Relaxed surfaces of Cu2InAlSeS3 (P1)

Miller indices refer to the conventional cell with roughly a = 5.5 Å, b = 5.5 Å, c = 6.7 Å, alpha = 113.9°, beta = 114.2°, gamma = 90.3°. A slab's termination, or an adsorbate's site, needn't be the most stable one. Unless it was free, the lattice is the bulk crystal's, which may come from another functional.

A (010) slab (2 Al, 4 Cu, 2 In, 6 S and 2 Se atoms), relaxed in r2SCAN with the first 8 atoms held:
16
Lattice="5.4749 0 0 2.7395 6.1082 0 0 0 23.566" pbc="T T F"
Se 3.8 1.78 5.837
In 5.01 3.546 7.097
S 3.928 5.701 7.208
Al 2.626 1.215 7.797
S 1.428 3.051 8.559
Cu 2.57 5.012 8.928
S 4.055 0.725 9.535
Cu 5.468 2.432 10.237
Se 3.904 4.24 10.853
In 2.684 0.098 11.516
S 1.244 2.034 12.158
Al 2.662 3.714 12.867
S 6.941 5.602 13.438
Cu 5.034 1.695 13.554
Cu 5.332 4.395 14.213
S 3.73 3.071 14.703

A (010) slab with H added as an adsorbate (4 Al, 8 Cu, 1 H, 4 In, 12 S and 4 Se atoms, net moment 1 μB), relaxed in r2SCAN with the first 16 atoms held:
33
Lattice="2.7395 6.1082 0 -8.2103 6.1082 0 0 0 23.566" pbc="T T F"
S -1.764 3.073 6.38
S -4.499 9.181 6.38
Cu -5.631 4.39 6.868
Cu -0.156 4.39 6.868
Cu -0.463 1.68 7.509
Cu -3.199 7.788 7.509
S -4.02 5.595 7.641
S 1.455 5.595 7.641
Al -2.821 3.713 8.226
Al -5.556 9.821 8.226
S -6.99 8.136 8.904
S -1.515 8.136 8.904
In -5.542 6.217 9.552
In -0.068 6.217 9.552
Se -1.565 4.243 10.237
Se -4.301 10.351 10.237
Cu -2.782 8.515 10.792
Cu -0.015 2.438 10.851
S -4.156 6.805 11.536
S 1.32 6.817 11.539
Cu -2.931 4.927 12.184
Cu -5.56 11.168 12.17
S -1.405 9.118 12.497
S -6.775 9.229 12.528
Al -5.632 7.352 13.185
Al -0.151 7.364 13.219
In -0.539 3.526 13.904
S -6.947 5.697 13.852
S -1.564 5.714 13.852
In -5.259 3.943 14.617
H -3.411 7 15.091
Se -1.742 1.801 15.214
Se -4.419 8.075 15.187

A (010) slab with H added as an adsorbate (4 Al, 8 Cu, 1 H, 4 In, 12 S and 4 Se atoms, net moment 1 μB), relaxed in r2SCAN with the first 16 atoms held:
33
Lattice="2.7395 6.1082 0 -8.2103 6.1082 0 0 0 23.566" pbc="T T F"
S -1.764 3.073 6.38
S -4.499 9.181 6.38
Cu -5.631 4.39 6.868
Cu -0.156 4.39 6.868
Cu -0.463 1.68 7.509
Cu -3.199 7.788 7.509
S -4.02 5.595 7.641
S 1.455 5.595 7.641
Al -2.821 3.713 8.226
Al -5.556 9.821 8.226
S -6.99 8.136 8.904
S -1.515 8.136 8.904
In -5.542 6.217 9.552
In -0.068 6.217 9.552
Se -1.565 4.243 10.237
Se -4.301 10.351 10.237
Cu -0.025 2.435 10.817
Cu -2.737 8.52 10.842
S -4.139 6.796 11.541
S 1.298 6.845 11.526
Cu -5.659 11.147 12.073
Cu -2.908 4.919 12.217
S -6.797 9.207 12.478
S -1.407 9.134 12.6
Al -0.146 7.345 13.24
Al -5.47 7.496 13.261
S -6.825 5.621 13.633
In -0.486 3.554 13.946
S -1.556 5.707 13.893
H -7.541 6.13 14.664
In -2.633 9.65 14.837
Se -1.592 1.694 15.184
Se -4.55 7.956 15.333

A (010) slab with H added as an adsorbate (4 Al, 8 Cu, 1 H, 4 In, 12 S and 4 Se atoms, net moment 0.9 μB), relaxed in r2SCAN with the first 16 atoms held:
33
Lattice="2.7395 6.1082 0 -8.2103 6.1082 0 0 0 23.566" pbc="T T F"
S -1.764 3.073 6.38
S -4.499 9.181 6.38
Cu -5.631 4.39 6.868
Cu -0.156 4.39 6.868
Cu -0.463 1.68 7.509
Cu -3.199 7.788 7.509
S -4.02 5.595 7.641
S 1.455 5.595 7.641
Al -2.821 3.713 8.226
Al -5.556 9.821 8.226
S -6.99 8.136 8.904
S -1.515 8.136 8.904
In -5.542 6.217 9.552
In -0.068 6.217 9.552
Se -1.565 4.243 10.237
Se -4.301 10.351 10.237
Cu -0.031 2.435 10.846
Cu -2.751 8.541 10.853
S -4.135 6.835 11.512
S 1.306 6.837 11.521
Cu -2.944 4.972 12.178
Cu -5.591 11.152 12.155
S -6.783 9.219 12.476
S -1.408 9.17 12.568
Al -0.147 7.391 13.249
Al -5.518 7.423 13.296
S -6.886 5.708 13.724
S -1.55 5.718 13.843
In -0.454 3.569 13.99
In -2.791 9.91 14.671
Se -1.637 1.749 15.193
Se -4.396 8.006 15.237
H -4.394 4.339 15.831

A (010) slab with H added as an adsorbate (4 Al, 8 Cu, 1 H, 4 In, 12 S and 4 Se atoms, net moment 1 μB), relaxed in r2SCAN with the first 16 atoms held:
33
Lattice="2.7395 6.1082 0 -8.2103 6.1082 0 0 0 23.566" pbc="T T F"
Se -1.675 1.78 5.837
Se -4.411 7.888 5.837
In -0.465 3.546 7.097
In -3.2 9.654 7.097
S -7.022 5.701 7.208
S -1.547 5.701 7.208
Al -5.585 7.324 7.797
Al -0.11 7.324 7.797
S -4.047 3.051 8.559
S -6.783 9.159 8.559
Cu -2.905 5.012 8.928
Cu -5.641 11.12 8.928
S -4.155 6.833 9.535
S 1.32 6.833 9.535
Cu -0.007 2.432 10.237
Cu -2.742 8.54 10.237
Se -4.286 10.362 10.831
Se -1.593 4.23 10.876
In -5.478 6.19 11.54
In -0.087 6.22 11.501
S -6.963 8.12 12.109
S -1.512 8.146 12.171
Al -5.552 9.786 12.811
Al -2.781 3.648 12.919
S 1.392 5.51 13.393
S -4.026 5.544 13.517
Cu -3.222 7.682 13.53
Cu 0.044 1.225 13.93
Cu -0.107 4.231 14.221
Cu -6.084 5.031 14.318
H -6.948 6.402 14.518
S -1.597 2.779 14.6
S -4.41 9.219 14.607

A (010) slab with H added as an adsorbate (4 Al, 8 Cu, 1 H, 4 In, 12 S and 4 Se atoms, net moment 1 μB), relaxed in r2SCAN with the first 16 atoms held:
33
Lattice="2.7395 6.1082 0 -8.2103 6.1082 0 0 0 23.566" pbc="T T F"
S -1.764 3.073 6.38
S -4.499 9.181 6.38
Cu -5.631 4.39 6.868
Cu -0.156 4.39 6.868
Cu -0.463 1.68 7.509
Cu -3.199 7.788 7.509
S -4.02 5.595 7.641
S 1.455 5.595 7.641
Al -2.821 3.713 8.226
Al -5.556 9.821 8.226
S -6.99 8.136 8.904
S -1.515 8.136 8.904
In -5.542 6.217 9.552
In -0.068 6.217 9.552
Se -1.565 4.243 10.237
Se -4.301 10.351 10.237
Cu -2.857 8.433 10.725
Cu -0.021 2.477 10.815
S 1.32 6.873 11.514
S -4.179 6.767 11.598
Cu -5.595 11.226 12.16
S -1.431 9.073 12.357
S -6.769 9.276 12.459
Cu -3.298 5.021 12.988
Al -0.129 7.42 13.217
Al -5.552 7.5 13.304
S -7.028 5.884 13.824
In -0.401 3.584 13.987
S -1.433 5.766 14.015
In -2.895 9.992 14.276
H -4.039 4.795 14.553
Se -1.731 1.887 15.198
Se -4.338 8.151 15.219

A (010) slab (4 Al, 8 Cu, 4 In, 12 S and 4 Se atoms), relaxed in r2SCAN with the first 16 atoms held:
32
Lattice="2.7395 6.1082 0 -8.2103 6.1082 0 0 0 23.566" pbc="T T F"
S -1.764 3.073 6.38
S -4.499 9.181 6.38
Cu -5.631 4.39 6.868
Cu -0.156 4.39 6.868
Cu -0.463 1.68 7.509
Cu -3.199 7.788 7.509
S -4.02 5.595 7.641
S 1.455 5.595 7.641
Al -2.821 3.713 8.226
Al -5.556 9.821 8.226
S -6.99 8.136 8.904
S -1.515 8.136 8.904
In -5.542 6.217 9.552
In -0.068 6.217 9.552
Se -1.565 4.243 10.237
Se -4.301 10.351 10.237
Cu -0.024 2.422 10.836
Cu -2.761 8.528 10.83
S -4.168 6.815 11.542
S 1.307 6.816 11.542
Cu -2.868 5.02 12.177
Cu -5.604 11.13 12.176
S -4.047 3.059 12.5
S -6.78 9.167 12.501
Al -5.589 7.335 13.276
Al -0.115 7.335 13.275
S -7.018 5.716 13.896
S -1.543 5.715 13.895
In -0.461 3.558 13.962
In -3.195 9.667 13.967
Se -1.667 1.792 15.226
Se -4.402 7.9 15.228

A (010) slab (4 Al, 8 Cu, 4 In, 12 S and 4 Se atoms), relaxed in HSE06+D4 with the first 16 atoms held:
32
Lattice="2.7395 6.1082 0 -8.2103 6.1082 0 0 0 23.566" pbc="T T F"
S -1.764 3.073 6.38
S -4.499 9.181 6.38
Cu -5.631 4.39 6.868
Cu -0.156 4.39 6.868
Cu -0.463 1.68 7.509
Cu -3.199 7.788 7.509
S -4.02 5.595 7.641
S 1.455 5.595 7.641
Al -2.821 3.713 8.226
Al -5.556 9.821 8.226
S -6.99 8.136 8.904
S -1.515 8.136 8.904
In -5.542 6.217 9.552
In -0.068 6.217 9.552
Se -1.565 4.243 10.237
Se -4.301 10.351 10.237
Cu -0.025 2.434 10.821
Cu -2.76 8.542 10.821
S -4.192 6.832 11.511
S 1.283 6.832 11.511
Cu -2.876 5.052 12.147
Cu -5.611 11.16 12.147
S -4.033 3.067 12.486
S -6.768 9.175 12.486
Al -5.592 7.344 13.242
Al -0.117 7.344 13.242
In -0.463 3.575 13.891
S -7.001 5.727 13.876
S -1.526 5.727 13.876
In -3.198 9.683 13.891
Se -1.616 1.784 15.153
Se -4.351 7.892 15.153

A (010) slab with H added as an adsorbate (4 Al, 8 Cu, 1 H, 4 In, 12 S and 4 Se atoms, net moment 1 μB), relaxed in HSE06+D4 with the first 16 atoms held:
33
Lattice="2.7395 6.1082 0 -8.2103 6.1082 0 0 0 23.566" pbc="T T F"
S -1.764 3.073 6.38
S -4.499 9.181 6.38
Cu -5.631 4.39 6.868
Cu -0.156 4.39 6.868
Cu -0.463 1.68 7.509
Cu -3.199 7.788 7.509
S -4.02 5.595 7.641
S 1.455 5.595 7.641
Al -2.821 3.713 8.226
Al -5.556 9.821 8.226
S -6.99 8.136 8.904
S -1.515 8.136 8.904
In -5.542 6.217 9.552
In -0.068 6.217 9.552
Se -1.565 4.243 10.237
Se -4.301 10.351 10.237
Cu -0.013 2.446 10.828
Cu -2.796 8.526 10.785
S -4.187 6.817 11.516
S 1.296 6.825 11.513
Cu -2.938 4.955 12.139
Cu -5.55 11.196 12.146
S -1.385 9.113 12.48
S -6.77 9.241 12.516
Al -5.653 7.363 13.153
Al -0.151 7.353 13.193
S -1.558 5.715 13.837
In -0.539 3.539 13.852
S -6.938 5.719 13.86
In -2.551 10.04 14.525
H -3.383 7.008 14.975
Se -1.697 1.78 15.148
Se -4.394 8.071 15.124

A (010) slab with H added as an adsorbate (4 Al, 8 Cu, 1 H, 4 In, 12 S and 4 Se atoms, net moment 1 μB), relaxed in HSE06+D4 with the first 16 atoms held:
33
Lattice="2.7395 6.1082 0 -8.2103 6.1082 0 0 0 23.566" pbc="T T F"
S -1.764 3.073 6.38
S -4.499 9.181 6.38
Cu -5.631 4.39 6.868
Cu -0.156 4.39 6.868
Cu -0.463 1.68 7.509
Cu -3.199 7.788 7.509
S -4.02 5.595 7.641
S 1.455 5.595 7.641
Al -2.821 3.713 8.226
Al -5.556 9.821 8.226
S -6.99 8.136 8.904
S -1.515 8.136 8.904
In -5.542 6.217 9.552
In -0.068 6.217 9.552
Se -1.565 4.243 10.237
Se -4.301 10.351 10.237
Cu -0.022 2.446 10.804
Cu -2.75 8.528 10.834
S -4.166 6.804 11.517
S 1.279 6.855 11.497
Cu -5.658 11.171 12.051
Cu -2.926 4.938 12.182
S -6.786 9.217 12.473
S -1.395 9.121 12.589
Al -0.146 7.33 13.206
Al -5.48 7.502 13.226
S -6.818 5.643 13.622
In -0.496 3.551 13.881
S -1.542 5.701 13.875
H -7.541 6.146 14.648
In -2.634 9.633 14.777
Se -1.556 1.677 15.12
Se -4.522 7.94 15.287

A (010) slab (3 Al, 6 Cu, 3 In, 9 S and 3 Se atoms), relaxed in r2SCAN+rVV10 with the first 10 atoms held:
24
Lattice="5.4496 0 0 -2.7217 6.0847 0 0 0 28.4188" pbc="T T F"
Cu -0.007 2.42 11.474
Se -1.557 4.221 12.057
In 2.656 0.105 12.745
S 1.211 2.018 13.39
Al 2.591 3.721 13.996
S 1.355 5.501 14.652
Cu -0.188 1.331 15.057
S 4.023 3.146 15.662
Cu -0.025 4.846 16.361
Se 1.146 0.562 16.945
Se 3.805 1.783 7.076
In -0.446 3.55 8.34
S -1.533 5.703 8.403
Al 2.623 1.228 9.03
S 1.433 3.056 9.809
Cu 2.607 5.013 10.122
S 4.036 0.71 10.768
In 2.658 2.51 17.642
S 1.232 4.459 18.246
Al 5.37 0.046 18.964
S 4.184 1.931 19.55
Cu -0.437 4.13 19.647
Cu 2.572 0.719 20.31
S -1.751 5.481 20.808

A (100) slab (3 Al, 6 Cu, 3 In, 9 S and 3 Se atoms), relaxed in r2SCAN+rVV10 with the first 8 atoms held:
24
Lattice="5.4564 0 0 -2.696 6.0989 0 0 0 28.2366" pbc="T T F"
Cu 2.745 3.655 12.04
S 1.501 1.835 12.665
Cu 0.015 6.028 13.039
S -1.178 4.189 13.677
Al 0.118 2.446 14.35
Se 4.055 0.694 14.92
In 2.846 4.818 15.603
S 1.349 2.924 16.197
S 1.177 4.301 7.471
Cu 2.811 5.549 8.019
Cu 2.355 2.787 8.551
S 1.641 0.64 8.839
Al 0.229 4.907 9.386
Se -1.349 3.19 10.058
In 0.081 1.165 10.744
S 1.363 5.362 11.326
Cu 2.709 1.189 16.931
S -1.229 5.444 17.547
Cu 0.131 3.634 18.03
S 4.339 1.736 18.457
Al -2.619 6.025 19.278
In 2.446 2.205 19.908
Se 1.262 4.41 20.029
S 1.273 0.477 21.047

A (01-1) slab (3 Al, 6 Cu, 3 In, 9 S and 3 Se atoms), relaxed in r2SCAN+rVV10 with the first 10 atoms held:
24
Lattice="5.4496 0 0 -2.7034 6.1053 0 0 0 28.4532" pbc="T T F"
S -1.33 5.399 11.541
Cu 2.74 3.638 12.041
S 3.958 1.864 12.868
Cu 2.559 0.117 13.317
Se 1.189 4.25 13.833
Al -0.112 2.398 14.594
S 1.319 0.72 15.132
In 2.68 4.879 15.821
S 4.101 2.94 16.412
Cu 2.721 1.179 16.912
S -1.109 4.192 7.725
Cu 2.749 5.531 8.156
Se 3.757 0.7 8.943
Cu 2.898 3.032 8.907
Al -0.174 4.835 9.64
S 1.269 3.195 10.341
In -0.089 1.188 10.931
S 1.242 5.497 17.737
Cu -0.213 3.789 18.243
Se 1.112 1.771 18.662
Al 2.608 5.964 19.53
S -1.345 4.403 20.113
In 3.063 2.23 20.2
S 4.186 0.47 21.328

A (10-1) slab (3 Al, 6 Cu, 3 In, 9 S and 3 Se atoms), relaxed in r2SCAN+rVV10 with the first 10 atoms held:
24
Lattice="5.4564 0 0 -2.7143 6.088 0 0 0 28.421" pbc="T T F"
Cu -0.016 2.441 11.494
S 1.518 4.07 12.049
In 0.086 5.989 12.702
S 4.197 1.848 13.325
Al 2.814 3.563 13.847
S -1.411 5.327 14.573
Cu -0.05 1.004 15.074
Se 1.295 2.968 15.591
Cu -0.034 4.869 16.372
S 4.214 0.41 16.927
S 1.627 1.699 7.152
S 1.535 5.551 8.284
In 0.473 3.389 8.361
Al 2.827 1.088 8.902
S 3.991 2.904 9.758
Cu 2.608 4.716 10.111
Se 1.319 0.521 10.706
In 2.793 2.329 17.577
S -1.319 4.332 18.178
Al 2.693 6 18.83
S 1.156 1.791 19.404
Cu 0.332 3.978 19.587
Cu 2.727 0.589 20.244
Se 1.71 5.346 20.876

A (1-10) slab (3 Al, 6 Cu, 3 In, 9 S and 3 Se atoms), relaxed in r2SCAN+rVV10 with the first 8 atoms held:
24
Lattice="6.6682 0 0 -2.2327 6.2927 0 0 0 24.1057" pbc="T T F"
Cu 3.274 0.188 11.034
In 5.459 3.165 11.032
Se 1.198 4.05 11.034
S 5.507 0.69 11.057
Al 6.625 0.03 12.912
S 2.075 0.856 12.857
Cu 2.207 3.147 13.073
S 4.331 4.059 13.06
Se 5.798 0.854 6.767
S 1.08 3.825 7.234
In 1.514 6.179 7.735
Cu -0.925 2.941 7.77
Cu 6.444 0.127 8.986
Al 2.174 3.115 9.043
S 4.269 4.021 9.02
S 2.047 0.865 9.211
Se 5.593 0.966 14.845
S 0.953 3.799 14.92
In 0.997 6.255 14.89
Cu 5.232 3.42 15.091
Al 2.579 3.028 16.251
Cu -1.89 6.055 16.335
S 2.188 0.931 16.915
S 4.325 4.017 17.067

A (11-1) slab (3 Al, 6 Cu, 3 In, 9 S and 3 Se atoms), relaxed in r2SCAN+rVV10 with the first 8 atoms held:
24
Lattice="6.6656 0 0 -2.2185 6.3162 0 0 0 24.15" pbc="T T F"
Se -0.042 2.269 11.019
Cu 2.236 3.152 11.176
Al 4.33 6.203 11.171
S 2.201 5.441 11.275
Cu 0.937 6.309 12.974
S 3.099 2.269 13.123
In 5.435 3.108 13.131
S -1.226 5.594 13.055
S -0.071 2.224 7.074
Se 2.106 5.413 7.1
Cu 6.331 0.188 7.902
Al 1.667 3.225 7.88
Cu -1.06 3.104 8.903
S 3.304 2.487 9.223
In 3.242 0.015 9.252
S -1.284 5.373 9.338
Se 2.244 5.453 14.869
Al 2.113 3.079 15.024
S 0.002 2.232 15.119
Cu -2.059 6.185 15.174
Cu 5.209 3.371 16.362
In 2.748 0.075 16.494
S 3.197 2.449 16.874
S -1.478 5.388 17.224

A (20-3) slab (6 Al, 12 Cu, 6 In, 18 S and 6 Se atoms), relaxed in r2SCAN+rVV10 with the first 16 atoms held:
48
Lattice="5.4564 0 0 0.0095 15.3975 0 0 0 24.2008" pbc="T T F"
Se 4.055 7.586 11.028
Al 2.832 1.824 11.114
S 4.215 0.033 11.162
S 4.063 3.727 11.244
Cu 2.711 5.56 11.16
Cu 2.727 9.637 11.166
S 4.26 11.359 11.177
In 2.828 13.386 11.188
Se 1.313 1.812 12.957
Al 0.099 11.448 13.043
Cu 5.441 3.863 13.095
S 1.518 5.584 13.106
In 0.086 7.611 13.117
S 1.482 9.656 13.091
Cu 5.434 15.183 13.089
S 1.331 13.35 13.173
Se 4.107 3.737 6.919
S 4.261 11.649 7.084
S 4.296 15.355 7.059
S 4.327 7.544 7.32
Cu 3.188 1.753 7.823
Cu 3.189 5.679 7.835
Al 3.349 13.569 7.761
In 3.306 9.623 8.068
Cu 5.255 0.023 9.105
In 5.402 3.674 9.077
Cu 5.345 11.367 9.107
Se 1.378 13.374 9.064
Al 0.136 7.485 9.184
S 1.495 1.689 9.283
S 1.463 5.703 9.262
S 1.244 9.515 9.365
Se 4.026 11.428 14.896
S 4.217 3.965 14.988
S 4.098 15.206 14.961
In 2.797 2.006 15.051
Al 2.731 5.723 15.091
S 4.018 7.628 15.073
Cu 2.591 13.45 15.115
Cu 2.458 9.375 15.178
Al 0.439 15.232 16.238
Cu 0.475 3.716 16.376
Cu 0.409 7.608 16.37
In 0.543 11.293 16.518
S 1.272 1.715 16.998
Se 1.554 5.653 17.085
S 1.477 13.508 17.126
S 1.558 9.302 17.241

A (02-3) slab (6 Al, 12 Cu, 6 In, 18 S and 6 Se atoms), relaxed in r2SCAN+rVV10 with the first 16 atoms held:
48
Lattice="5.4496 0 0 0.0611 15.4569 0 0 0 24.2159" pbc="T T F"
Se 1.225 9.671 11.018
Cu 0.073 15.449 11.048
S 1.392 1.821 11.129
S 1.356 5.912 11.139
Cu 5.342 11.706 11.15
In 5.42 3.848 11.179
Al 5.374 7.674 11.157
S 1.291 13.505 11.274
Se 3.91 0.009 12.942
Cu 2.758 5.786 12.972
Cu 2.577 2.043 13.073
S 4.138 7.615 13.053
In 2.717 9.642 13.103
S 4.102 11.706 13.063
Al 2.671 13.468 13.081
S 3.976 3.842 13.198
S 1.512 5.641 6.954
Se 1.214 13.457 7.084
S 1.376 9.734 7.155
S 1.461 1.866 7.272
Cu 0.533 3.832 7.741
In 0.408 7.541 7.79
Cu 0.319 0.1 7.901
Al 0.313 11.492 7.939
Al 2.583 1.932 9.146
Se 3.951 3.928 9.077
Cu 2.339 5.819 9.057
Cu 2.701 9.595 9.058
In 2.684 13.662 9.214
S 4.057 0.165 9.27
S 4.016 11.485 9.276
S 3.964 7.674 9.356
Se 1.113 5.803 14.829
S 1.391 13.325 14.945
S 1.31 1.943 14.959
Al 5.368 3.675 15.008
Cu 5.244 7.863 15.102
S 1.306 9.671 15.143
Cu 5.23 11.578 15.099
In 5.347 15.336 15.161
In 3.172 5.857 16.294
Cu 3.054 1.869 16.375
Al 3.137 9.836 16.44
Cu 3.079 13.59 16.39
S 4.178 3.735 16.914
S 4.125 7.947 17.111
S 3.944 -0.001 17.158
Se 4.184 11.667 17.262

A (201) slab (6 Al, 12 Cu, 6 In, 18 S and 6 Se atoms), relaxed in r2SCAN+rVV10 with the first 16 atoms held:
48
Lattice="5.4564 0 0 0.0827 15.4319 0 0 0 24.2102" pbc="T T F"
S 1.601 11.562 11.044
Cu 2.793 13.508 11.019
S 1.367 3.779 11.111
In 2.864 5.764 11.146
Se 1.378 7.852 11.121
Al 2.896 9.695 11.133
Cu 2.745 1.927 11.247
S 1.501 0.002 11.266
Cu 5.471 3.863 12.944
S 4.279 1.917 12.969
S 4.128 9.566 13.036
Se 4.138 13.64 13.046
Al 0.118 0.051 13.058
In 0.168 11.551 13.071
S 4.261 5.789 13.191
Cu 0.049 7.714 13.172
S 1.365 7.468 6.987
Se 1.377 11.695 7.034
S 1.308 3.889 7.239
S 1.623 15.319 7.231
Cu 2.202 1.946 7.713
Cu 2.452 5.716 7.835
In 2.37 9.439 7.766
Al 2.532 13.475 8.001
Cu 0.246 7.701 8.936
Al 0.196 3.974 9.117
S 4.306 5.838 9.133
In 0.077 0.158 9.232
Se 4.028 2.165 9.21
Cu 0.201 11.495 9.194
S 4.279 9.627 9.328
S 4.305 13.395 9.29
S 1.69 7.739 14.823
S 1.466 15.296 14.933
Se 1.374 3.884 14.956
Al 2.83 5.72 14.97
In 2.976 1.814 15.149
Cu 2.951 9.669 15.055
S 1.529 11.572 15.145
Cu 2.958 13.471 15.218
In 5.136 7.8 16.189
Cu 5.156 0.044 16.402
Al 5.139 11.845 16.403
Cu 5.009 3.814 16.508
S 4.009 5.762 16.886
S 4.186 13.618 17.118
S 4.222 1.889 17.21
Se 4.104 9.883 17.215

A (021) slab (6 Al, 12 Cu, 6 In, 18 S and 6 Se atoms), relaxed in r2SCAN+rVV10 with the first 16 atoms held:
48
Lattice="5.4496 0 0 -0.0121 15.3918 0 0 0 24.2277" pbc="T T F"
Cu 5.262 3.954 11.037
S 4.023 5.867 11.034
Se 3.874 9.594 11.139
Al 5.313 0.114 11.205
Cu 5.425 7.701 11.158
In 5.365 11.68 11.166
S 3.921 13.698 11.17
S 4.077 2.009 11.261
S 1.295 0.097 12.966
Cu 2.522 13.576 12.969
Cu 2.697 1.931 13.09
Se 1.146 3.825 13.071
In 2.637 5.91 13.099
S 1.193 7.929 13.102
Al 2.573 9.736 13.137
S 1.337 11.631 13.194
S 4.029 2.042 7.038
S 3.86 13.566 7.014
S 3.928 9.962 7.119
Se 3.812 5.766 7.2
Cu 4.799 0.074 7.692
Al 4.865 11.862 7.833
Cu 5.03 3.806 7.882
In 4.916 7.904 7.956
Cu 2.625 9.756 9.006
In 2.766 1.969 9.089
S 1.275 11.665 9.083
Cu 2.958 13.516 9.082
Se 1.176 15.298 9.225
S 1.267 4.005 9.299
Al 2.59 5.795 9.253
S 1.442 7.804 9.374
S 4.018 9.676 14.898
Se 4.004 13.464 14.932
In 5.383 0.328 15.045
S 3.882 2.232 15.01
S 4.078 5.938 15.113
Cu 0.026 11.482 15.092
Al 5.339 4.02 15.151
Cu 0.125 7.767 15.153
Cu 2.147 2.049 16.39
Cu 2.222 5.755 16.387
Al 2.196 13.539 16.381
In 2.157 9.575 16.512
S 1.097 3.906 16.969
S 1.367 0.051 17.07
S 1.134 11.759 17.109
Se 1.046 7.563 17.364

A (10-1) slab (3 Al, 6 Cu, 3 In, 9 S and 3 Se atoms), relaxed in r2SCAN+rVV10 with the first 10 atoms held:
24
Lattice="5.4564 0 0 -2.7143 6.088 0 0 0 28.4752" pbc="T T F"
S 4.063 2.899 11.548
Cu 2.711 4.663 12.049
Se 1.313 0.539 12.566
Cu -0.016 2.441 13.347
S 1.518 4.07 13.902
In 0.086 5.989 14.555
S 4.197 1.848 15.179
Al 2.814 3.563 15.701
S -1.411 5.327 16.426
Cu -0.05 1.004 16.927
Se -1.136 4.33 7.292
Cu 2.82 2.874 8.07
Cu -2.397 5.603 8.802
S 1.433 1.591 9.078
In -0.081 3.594 9.521
S 1.429 5.457 10.304
Al 2.826 1.153 10.833
Se 1.325 2.962 17.462
Cu -0.136 4.792 18.268
S 4.109 0.392 18.713
In 2.803 2.407 19.527
Al 0.441 0.061 19.99
S -1.197 4.248 20.21
S 1.214 1.663 21.209

A (01-1) slab (3 Al, 6 Cu, 3 In, 9 S and 3 Se atoms), relaxed in r2SCAN+rVV10 with the first 10 atoms held:
24
Lattice="5.4496 0 0 -2.7034 6.1053 0 0 0 28.4368" pbc="T T F"
Cu 2.577 2.576 11.525
Se 3.91 0.604 12.041
Al -0.094 4.857 12.803
S 1.338 3.179 13.34
In -0.048 1.233 14.029
S -1.33 5.399 14.62
Cu 2.74 3.638 15.12
S 3.958 1.864 15.947
Cu 2.559 0.117 16.396
Se 1.189 4.25 16.912
Se 3.845 3.096 7.156
S 1.441 5.637 8.379
Al 3.042 1.429 8.499
In -0.035 3.796 9.034
S 1.288 1.774 9.805
Cu 2.721 6.035 10.25
S -1.443 4.306 11.055
Al -0.133 2.428 17.674
S 1.25 0.695 18.194
In 2.547 4.905 19.022
S 3.998 2.87 19.479
Cu 2.881 0.781 19.706
Cu -0.038 4.187 20.411
S 1.386 5.617 21.06
